Relaxed surfaces of LiNbO3 (R-3c)

Miller indices refer to the conventional cell with roughly a = 5.2 Å, c = 13.7 Å. A slab's termination, or an adsorbate's site, needn't be the most stable one. Unless it was free, the lattice is the bulk crystal's, which may come from another functional.

A (01-15) slab (20 Li, 20 Nb and 60 O atoms), relaxed in r2SCAN with the first 36 atoms held:
100
Lattice="9.1402 0 0 -2.9411 9.9437 0 0 0 26.4673" pbc="T T F"
O 3.695 2.773 11.18
O 2.224 7.745 11.18
Nb 5.046 4.196 11.481
Nb 3.575 9.168 11.481
O 7.867 0.647 11.781
O 6.396 5.618 11.781
O 2.939 0.212 12.065
Li 2.025 3.302 12.065
O 1.469 5.184 12.065
Li 0.555 8.274 12.065
O 6.238 2.868 12.349
O 4.767 7.84 12.349
Nb 8.145 2.409 12.649
Nb 6.675 7.381 12.649
O 0.912 1.95 12.95
O -0.558 6.922 12.95
Li 5.125 1.516 13.234
O 4.211 4.606 13.234
Li 3.654 6.488 13.234
O 2.74 9.578 13.234
O -0.717 4.172 13.518
O -2.187 9.144 13.518
Nb 2.105 0.622 13.818
Nb 0.634 5.594 13.818
O 3.455 2.045 14.118
O 1.985 7.017 14.118
O 7.668 1.611 14.402
Li 6.754 4.701 14.402
O 6.197 6.583 14.402
Li 5.283 9.673 14.402
O 1.826 4.267 14.686
O 0.356 9.239 14.686
Nb 3.734 3.808 14.987
Nb 2.263 8.78 14.987
O 5.641 3.349 15.287
O 4.17 8.321 15.287
O 5.292 4.17 7.049
O 3.837 9.266 7.082
O 1.411 2.304 7.4
Li 3.663 3.142 7.369
Li 2.114 0.563 7.857
O -0.857 3.982 7.941
O -2.207 9.004 7.923
Li 2.266 8.596 8.098
Nb 6.544 4.574 8.236
Nb 5.131 9.603 8.233
O 3.859 1.661 8.492
O 6.534 6.44 8.626
O 2.565 6.816 8.637
O 8.056 1.441 8.751
Nb 0.516 2.809 8.852
O 0.199 9.075 9.104
Li 4.523 6.763 9.223
Nb -1.183 7.829 9.299
O 1.6 4.237 9.441
O 4.509 8.652 9.724
O 5.958 3.676 9.776
O 1.545 1.366 9.912
O -0.053 6.442 9.909
Nb 3.511 1.142 10.165
Li 6.863 1.982 10.203
Nb 2.013 6.02 10.156
O 5.388 0.524 10.547
O 3.892 5.484 10.561
O -0.564 3.108 10.903
O -1.946 8.356 10.877
Li 0.707 0.377 11.321
Li -0.691 5.032 11.279
Li 0.331 2.98 15.145
Li -1.11 7.584 15.212
O 1.138 1.176 15.565
O -0.11 5.928 15.59
O 5.504 0.517 15.933
O 3.931 5.521 15.937
Nb 6.753 2.092 16.246
Li 1.915 5.924 16.292
Nb 5.194 6.986 16.374
O -2.357 8.503 16.507
O -0.923 3.335 16.573
O 3.258 2.854 16.719
O 1.749 7.842 16.7
O 6.606 5.744 17.003
Nb 0.787 0.3 17.139
Li 4.283 1.267 17.265
O 8.1 0.645 17.41
Nb -0.86 5.153 17.636
O 1.246 4.82 17.783
O -0.238 9.867 17.803
O 5.942 2.262 17.874
O 4.586 7.526 17.931
Nb 2.267 3.327 18.246
Nb 0.76 8.309 18.213
Li 3.759 9.12 18.402
O 1.056 1.881 18.525
Li 8.262 2.375 18.588
O -0.352 6.838 18.578
Li 5.516 3.696 19.042
O 7.722 4.184 19.029
O 2.038 8.821 19.318
O 3.55 3.616 19.433

A (01-18) slab (14 Li, 14 Nb and 42 O atoms), relaxed in r2SCAN with the first 26 atoms held:
70
Lattice="5.1848 0 0 0 12.8136 0 0 0 25.5836" pbc="T T F"
Nb 0 2.437 11.193
Li 0 5.641 11.193
O 3.222 5.641 11.193
Nb 0 8.844 11.193
Li 0 12.047 11.193
O 1.962 12.047 11.193
O 0.981 4.053 11.798
O 4.204 10.459 11.798
O 3.574 3.033 12.187
O 1.611 9.44 12.187
O 0.63 1.445 12.792
Li 2.592 1.445 12.792
Nb 2.592 4.648 12.792
Li 2.592 7.852 12.792
O 4.555 7.852 12.792
Nb 2.592 11.055 12.792
O 1.611 6.264 13.397
O 3.574 12.67 13.397
O 4.204 5.244 13.786
O 0.981 11.651 13.786
Nb 0 0.452 14.391
Li 0 3.656 14.391
O 1.962 3.656 14.391
Nb 0 6.859 14.391
Li 0 10.063 14.391
O 3.222 10.063 14.391
O 0.109 3.525 6.896
O 5.075 9.932 6.896
Li 5.134 1.641 7.376
Li 0.051 8.048 7.376
O 3.425 1.184 7.995
O 1.76 7.59 7.995
Nb 0.022 4.601 8.291
O 4.192 6.215 8.259
Nb 5.163 11.008 8.291
O 0.993 12.621 8.259
O 1.734 4.98 8.951
O 3.451 11.387 8.951
Nb 2.621 0.446 9.375
Nb 2.564 6.853 9.375
O 4.462 3.543 9.648
O 0.722 9.95 9.648
O 1.592 1.957 10.094
Li 2.588 3.739 10.149
O 3.592 8.364 10.094
Li 2.597 10.145 10.149
O 4.206 0.863 10.58
O 0.979 7.27 10.58
O 4.206 2.026 15.003
O 0.979 8.433 15.003
Li 2.597 5.558 15.435
Li 2.588 11.964 15.435
O 1.592 0.932 15.489
O 3.592 7.339 15.489
O 0.722 5.754 15.935
O 4.462 12.16 15.935
Nb 2.621 2.444 16.209
Nb 2.564 8.85 16.209
O 3.451 4.316 16.633
O 1.734 10.723 16.633
O 0.993 3.082 17.325
Nb 5.163 4.695 17.293
O 4.192 9.488 17.325
Nb 0.022 11.102 17.293
O 3.425 1.706 17.588
O 1.76 8.113 17.588
Li 5.134 1.248 18.208
Li 0.051 7.655 18.208
O 5.075 5.771 18.687
O 0.109 12.178 18.687

A (01-15) slab (10 Li, 10 Nb and 30 O atoms), relaxed in r2SCAN with the first 20 atoms held:
50
Lattice="5.1848 0 0 2.5924 8.7649 0 0 0 26.1833" pbc="T T F"
O 1.962 0.413 10.896
Li 5.185 0.413 10.896
O 3.574 4.33 11.18
Nb 2.592 6.028 11.481
O 6.796 7.727 11.781
Li 2.592 2.879 12.065
O 5.815 2.879 12.065
O 4.204 6.795 12.349
Nb 5.185 8.494 12.649
O 3.574 1.428 12.95
O 1.962 5.344 13.234
Li 5.185 5.344 13.234
O 0.981 0.496 13.518
Nb 5.185 2.195 13.818
O 4.204 3.893 14.118
Li 2.592 7.81 14.402
O 5.815 7.81 14.402
O 1.611 2.962 14.686
Nb 2.592 4.66 14.987
O 3.574 6.359 15.287
O 2.675 6.262 6.989
O 3.319 1.944 7.4
Li 3.183 4.448 7.382
Li 5.165 2.151 7.822
O 0.976 0.387 7.968
Nb 2.603 7.553 8.204
O 4.633 4.151 8.493
O 6.054 8.07 8.716
Nb 2.664 1.273 8.921
O 1.543 2.741 9.374
O 3.323 6.794 9.774
O 4.232 1.836 9.952
Nb 5.139 3.675 10.141
Li 5.211 7.086 10.17
O 6.179 5.343 10.602
Li 2.537 1.097 15.049
O 4.427 1.533 15.649
O 6.185 5.352 15.929
Nb 5.137 6.989 16.327
Li 5.272 3.746 16.433
O 1.624 0.117 16.526
O 3.359 3.928 16.765
O 6.858 7.874 17.069
Nb 5.121 0.731 17.151
O 0.959 2.487 17.767
O 4.551 6.513 17.937
Nb 2.719 2.944 18.233
O 3.842 1.454 18.52
Li 3.306 5.788 19.024
O 2.739 4.123 19.555

A (11-26) slab (12 Li, 12 Nb and 36 O atoms), relaxed in r2SCAN with the first 22 atoms held:
60
Lattice="7.5274 0 0 -3.5712 8.2397 0 0 0 25.0559" pbc="T T F"
Li -1.304 7.591 10.815
Li 2.459 7.591 10.815
O 3.811 3.283 11.232
O 4.679 0.618 11.463
O 2.459 5.739 11.463
Nb 0.577 5.144 11.672
Nb 4.341 5.144 11.672
O 0.047 1.431 11.88
O -1.304 4.549 11.88
O -2.656 7.005 12.112
Li 2.459 2.697 12.528
Li 6.223 2.697 12.528
O 0.24 6.629 12.944
O 2.459 0.845 13.176
O 1.108 3.963 13.176
Nb 0.577 0.25 13.384
Nb 4.341 0.25 13.384
O 4.003 4.777 13.592
O 2.652 7.895 13.592
O 4.871 2.111 13.824
Li -1.112 6.043 14.241
Li 2.652 6.043 14.241
O -2.745 7.139 7.087
Li 1.881 0.517 7.302
O -0.748 5.011 7.618
O -0.018 7.973 7.772
O 2.144 5.723 7.949
O 0.872 2.016 8.077
Li 1.986 3.608 8.053
Nb 0.298 6.279 8.289
Li 5.556 3.792 8.428
Nb 3.83 6.572 8.439
O 3.703 2.932 8.453
O 3.6 8.077 9.467
O 5.955 2.226 9.617
O 4.742 5.455 9.669
Nb 0.312 1.918 9.794
Nb 3.963 1.933 9.943
O 2.253 1.11 10.156
O 0.07 6.409 10.178
O 0.841 3.701 10.289
O 0.314 1.693 14.767
O -1.098 4.284 14.9
O -2.486 7.225 14.878
Nb 4.719 3.462 15.113
Nb 0.842 3.476 15.261
O 2.727 3.168 15.439
O 0.37 8.179 15.387
O 1.511 5.557 15.589
Li 3.126 1.602 16.628
O 4.98 2.462 16.603
Nb 1.281 7.062 16.617
Nb -2.714 7.355 16.767
Li 6.697 1.786 17.003
O 0.283 3.378 16.979
O 2.967 7.911 17.107
O -2.398 5.661 17.284
O 1.903 0.383 17.438
Li -0.726 4.877 17.754
O 0.329 6.495 17.969

A (02-21) slab (20 Li, 20 Nb and 60 O atoms), relaxed in r2SCAN with the first 36 atoms held:
100
Lattice="9.604 0 0 2.799 9.9846 0 0 0 25.8574" pbc="T T F"
O 0.681 0.828 11.252
Nb 9.604 2.692 11.267
O 8.923 4.556 11.282
O 2.08 5.821 11.252
Nb 11.004 7.685 11.267
O 10.323 9.549 11.282
Li 3.252 1.781 11.821
O 3.781 3.67 11.821
Li 4.651 6.773 11.821
O 5.181 8.663 11.821
Nb 6.503 0.869 12.375
O 8.054 2.108 12.359
O 6.352 4.623 12.39
Nb 7.903 5.862 12.375
O 9.453 7.1 12.359
O 7.752 9.615 12.39
O 1.021 3.061 12.929
Li 1.55 4.95 12.929
O 2.42 8.053 12.929
Li 2.95 9.942 12.929
O 2.722 0.91 13.498
O 5.483 2.174 13.467
Nb 4.802 4.038 13.483
O 4.121 5.903 13.498
O 6.882 7.167 13.467
Nb 6.202 9.031 13.483
O 7.184 0.024 14.036
Li 8.054 3.127 14.036
O 8.583 5.016 14.036
Li 9.453 8.119 14.036
O 9.755 0.977 14.606
Nb 1.701 2.215 14.59
O 3.252 3.454 14.575
O 11.154 5.969 14.606
Nb 3.101 7.208 14.59
O 4.651 8.446 14.575
O 10.371 8.183 7.118
O 8.987 3.271 7.18
O 3.655 0.887 7.425
Li 5.153 9.582 7.374
O 6.306 1.832 7.701
O 7.504 6.875 7.718
Li 0.871 2.364 8.221
Nb 9.012 7.923 8.213
Nb 7.62 3.017 8.262
Li 2.18 7.302 8.307
O 1.037 0.448 8.536
O 2.421 5.45 8.577
Nb 4.682 1.345 8.786
O 5.324 8.135 8.832
O 6.786 4.591 8.89
O 8.359 9.47 8.996
O 4.156 3.171 9.128
Nb 6.217 6.475 9.204
O 8.558 2.147 9.645
O 9.949 7.088 9.612
Li 8.519 0.237 9.822
Li 10.107 5.231 9.906
O 1.404 3.354 10.045
Nb 3.07 4.542 9.975
O 2.774 8.363 10.042
Nb 4.446 9.594 10.034
O 3.326 0.578 10.141
O 4.719 5.737 10.129
O 7.242 6.929 10.642
O 5.831 1.647 10.72
Li 7.34 9.04 10.682
Li 5.626 3.567 10.792
Li 6.992 5.885 15.111
Li 5.493 1.515 15.181
O 5.788 4.365 15.153
O 7.317 9.591 15.198
O 7.345 2.153 15.709
O 8.876 7.26 15.727
Nb 8.234 0.447 15.774
O 10.482 3.51 15.843
O 11.859 8.502 15.785
Nb 9.716 5.395 15.925
Li 2.775 4.569 16.013
Li 3.968 9.61 16.006
O 2.287 1.147 16.217
O 3.72 6.209 16.236
Nb 7.965 8.673 16.635
O 8.043 4.774 16.72
O 4.874 2.382 16.899
O 6.518 7.336 16.929
O 9.569 9.64 17.025
Nb 6.612 3.52 17.078
O 9.239 0.794 17.279
O 10.697 5.875 17.325
Li 2.277 7.354 17.532
Nb 3.505 1.371 17.638
Nb 4.988 6.465 17.598
Li 0.742 2.322 17.659
O 7.04 9.667 18.111
O 5.505 4.778 18.183
O 7.269 2.571 18.416
Li 7.706 0.788 18.456
O 3.977 7.45 18.656
O 2.459 2.247 18.754
